Relaxed surfaces of AlSbO4 (I41md)

Miller indices refer to the conventional cell with roughly a = 6.4 Å, c = 5.9 Å. A slab's termination, or an adsorbate's site, needn't be the most stable one. Unless it was free, the lattice is the bulk crystal's, which may come from another functional.

A (100) slab (8 Al, 32 O and 8 Sb atoms), relaxed in r2SCAN+rVV10:
48
Lattice="5.9461 0 0 0 6.4002 0 0 0 26.4272" pbc="T T F"
O 1.444 0 7.105
O 4.526 0 7.059
Sb 3.002 0 8.167
Al 5.934 0 8.194
O 0.054 1.978 8.312
O 2.924 2.039 8.275
O 0.054 4.422 8.312
O 2.924 4.362 8.275
Sb 4.503 3.2 8.534
Al 1.457 3.2 8.619
O 1.45 0 9.572
O 4.442 0 9.597
O 1.509 3.2 10.416
O 4.414 3.2 10.455
Sb 1.523 0 11.508
Al 4.402 0 11.483
O 5.889 1.23 11.578
O 2.997 1.283 11.61
O 2.997 5.117 11.61
O 5.889 5.17 11.578
Sb 0.031 3.2 11.732
Al 2.925 3.2 11.703
O 4.396 3.2 12.904
O 1.523 3.2 12.954
O 1.423 0 13.523
O 4.496 0 13.474
Sb 3.004 0 14.695
Al 5.898 0 14.724
O 0.024 1.917 14.817
O 2.916 1.97 14.849
O 2.916 4.43 14.849
O 0.024 4.483 14.817
Al 1.429 3.2 14.944
Sb 4.496 3.2 14.919
O 1.441 0 15.972
O 4.482 0 16.011
O 1.469 3.2 16.83
O 4.423 3.2 16.856
Al 4.43 0 17.808
Sb 1.53 0 17.893
O 3.027 1.222 18.115
O 3.027 5.178 18.115
O 5.897 1.162 18.152
Al 2.961 3.2 18.233
O 5.897 5.239 18.152
Sb 0.029 3.2 18.26
O 4.417 3.2 19.322
O 1.553 3.2 19.368

A (110) slab (6 Al, 24 O and 6 Sb atoms), relaxed in r2SCAN+rVV10:
36
Lattice="5.4148 0 0 -2.15 4.9697 0 0 0 27.395" pbc="T T F"
O 0.301 3.407 7.044
O 4.091 0.762 7.054
Sb -1.016 2.398 7.977
Al 0.679 4.895 8.082
O -1.039 4.299 8.817
O 2.71 1.762 8.853
O 1.668 4.198 9.445
O 0.108 1.769 9.463
Al 1.686 2.507 10.289
Sb 3.276 4.927 10.305
O 1.613 0.794 11.141
O 3.218 3.19 11.189
O 4.311 0.791 11.715
O 0.513 3.19 11.676
Al -1.022 2.514 12.564
Sb 0.568 4.924 12.565
O 2.853 1.746 13.418
O -1.008 4.196 13.453
O 0.067 1.711 13.942
O 1.778 4.231 13.977
Al 0.053 0.029 14.831
Sb 1.643 2.439 14.83
O 1.588 0.705 15.719
O 3.236 3.276 15.68
O 4.293 0.705 16.206
O 0.538 3.279 16.254
Al 2.762 0.022 17.106
Sb 4.351 2.442 17.09
O 2.743 1.714 17.95
O -0.967 4.254 17.932
O 1.635 4.247 18.542
O 0.036 1.814 18.578
Al 1.754 2.41 19.313
Sb -2.091 4.883 19.418
O 3.016 3.247 20.341
O 1.376 0.922 20.351

A (100) slab (12 Al, 48 O and 12 Sb atoms), relaxed in r2SCAN+rVV10 with the first 24 atoms held:
72
Lattice="5.9461 0 0 0 6.4002 0 0 0 32.8274" pbc="T T F"
O 4.49 0 13.54
O 1.441 0 13.595
Sb 3.013 0 14.814
Al 5.902 0 14.814
O 0.03 1.927 14.814
O 2.927 1.981 14.814
Al 1.442 3.2 14.814
Sb 4.5 3.2 14.814
O 2.927 4.419 14.814
O 0.03 4.474 14.814
O 1.441 0 16.032
O 4.49 0 16.087
O 1.517 3.2 16.74
O 4.414 3.2 16.795
Sb 1.527 0 18.014
Al 4.415 0 18.014
O 5.9 1.219 18.014
O 3.003 1.273 18.014
Sb 0.04 3.2 18.014
Al 2.929 3.2 18.014
O 3.003 5.127 18.014
O 5.9 5.182 18.014
O 4.414 3.2 19.232
O 1.517 3.2 19.287
O 1.452 0 7.146
O 4.53 0 7.097
Sb 3.009 0 8.214
Al 5.941 0 8.23
O 0.065 1.979 8.306
O 2.93 2.039 8.262
O 0.065 4.422 8.306
O 2.93 4.361 8.262
Sb 4.51 3.2 8.499
Al 1.468 3.2 8.592
O 1.457 0 9.622
O 4.453 0 9.635
O 1.524 3.2 10.387
O 4.419 3.2 10.421
Al 4.408 0 11.544
Sb 1.534 0 11.576
O 5.897 1.231 11.607
O 3.007 1.288 11.627
O 3.007 5.112 11.627
O 5.897 5.169 11.607
Sb 0.039 3.2 11.675
Al 2.933 3.2 11.667
O 4.407 3.2 12.845
O 1.524 3.2 12.911
O 4.497 0 19.917
O 1.434 0 19.982
Sb 3.012 0 21.152
Al 5.906 0 21.161
O 0.033 1.912 21.2
O 2.923 1.969 21.221
O 2.923 4.431 21.221
O 0.033 4.488 21.2
Al 1.434 3.2 21.284
Sb 4.507 3.2 21.252
O 1.446 0 22.407
O 4.497 0 22.441
O 1.48 3.2 23.192
O 4.431 3.2 23.206
Al 4.441 0 24.236
Sb 1.537 0 24.329
O 3.038 1.222 24.522
O 3.038 5.179 24.522
O 5.903 1.161 24.565
Sb 0.035 3.2 24.613
Al 2.968 3.2 24.597
O 5.903 5.239 24.565
O 1.557 3.2 25.73
O 4.425 3.2 25.681
